Relaxed crystal structures

Y2O2Se (P-3m1), relaxed in HSE06+D3:
{"group": "P-3m1", "cell": {"a": 3.782, "c": 6.72}, "sites": [["Y", "2d", "1/3", "2/3", 0.2904], ["O", "2d", "1/3", "2/3", 0.6262], ["Se", "1a", 0, 0, 0]]}

Na6OSe2 (I4/mmm), relaxed in HSE06+D3:
{"group": "I4/mmm", "cell": {"a": 4.419, "c": 17.746}, "sites": [["O", "2a", 0, 0, 0], ["Na", "4c", 0, 0.5, 0], ["Na", "4e", 0, 0, 0.1202], ["Na", "4d", 0, 0.5, 0.25], ["Se", "4e", 0, 0, 0.3505]]}

Ba2OSe (P4/nmm), relaxed in HSE06+D3:
{"group": "P4/nmm", "origin": 2, "cell": {"a": 4.844, "c": 9.551}, "sites": [["Ba", "2a", 0.75, 0.25, 0], ["Ba", "2c", 0.25, 0.25, 0.3465], ["O", "2c", 0.25, 0.25, 0.0958], ["Se", "2c", 0.25, 0.25, 0.6991]]}

Rb6OSe2 (P-3m1), relaxed in HSE06+D3:
{"group": "P-3m1", "cell": {"a": 7.459, "c": 5.685}, "sites": [["O", "1a", 0, 0, 0], ["Rb", "6i", 0.1762, 0.8238, 0.237], ["Se", "2d", "1/3", "2/3", 0.7474]]}

Cs6OSe2 (P-3m1), relaxed in HSE06+D3:
{"group": "P-3m1", "cell": {"a": 7.829, "c": 6.06}, "sites": [["O", "1a", 0, 0, 0], ["Cs", "6i", 0.1749, 0.8251, 0.2398], ["Se", "2d", "1/3", "2/3", 0.7614]]}

Cs6OSe2 (Fm-3m), relaxed in HSE06+D3:
{"group": "Fm-3m", "cell": {"a": 10.859}, "sites": [["O", "4a", 0, 0, 0], ["Cs", "24e", 0.2485, 0, 0], ["Se", "8c", 0.25, 0.25, 0.25]]}

Rb6OSe2 (Fm-3m), relaxed in HSE06+D3:
{"group": "Fm-3m", "cell": {"a": 10.294}, "sites": [["O", "4a", 0, 0, 0], ["Rb", "24e", 0.2474, 0, 0], ["Se", "8c", 0.25, 0.25, 0.25]]}

BaSeO3 (P21/m), relaxed in HSE06+D3:
{"group": "P2_1/m", "cell": {"a": 4.639, "b": 5.618, "c": 7.007, "beta": 112.59}, "sites": [["Ba", "2e", 0.3648, 0.25, 0.7066], ["Se", "2e", 0.091, 0.25, 0.1593], ["O", "2e", 0.426, 0.25, 0.1179], ["O", "4f", 0.1447, 0.0174, 0.3216]]}

Rb6OSe2 (P-3m1), relaxed in r2SCAN+rVV10:
{"group": "P-3m1", "cell": {"a": 7.581, "c": 5.784}, "sites": [["O", "1a", 0, 0, 0], ["Rb", "6i", 0.1762, 0.8238, 0.2341], ["Se", "2d", "1/3", "2/3", 0.747]]}

Rb6OSe2 (P-3), relaxed in HSE06+D3:
{"group": "P-3", "cell": {"a": 7.541, "c": 5.619}, "sites": [["Rb", "6g", 0.138, 0.3519, 0.2365], ["O", "1a", 0, 0, 0], ["Se", "2d", "1/3", "2/3", 0.7462]]}

Rb6OSe2 (P-3), relaxed in r2SCAN+rVV10:
{"group": "P-3", "cell": {"a": 7.656, "c": 5.723}, "sites": [["Rb", "6g", 0.1385, 0.3519, 0.2337], ["O", "1a", 0, 0, 0], ["Se", "2d", "1/3", "2/3", 0.7453]]}
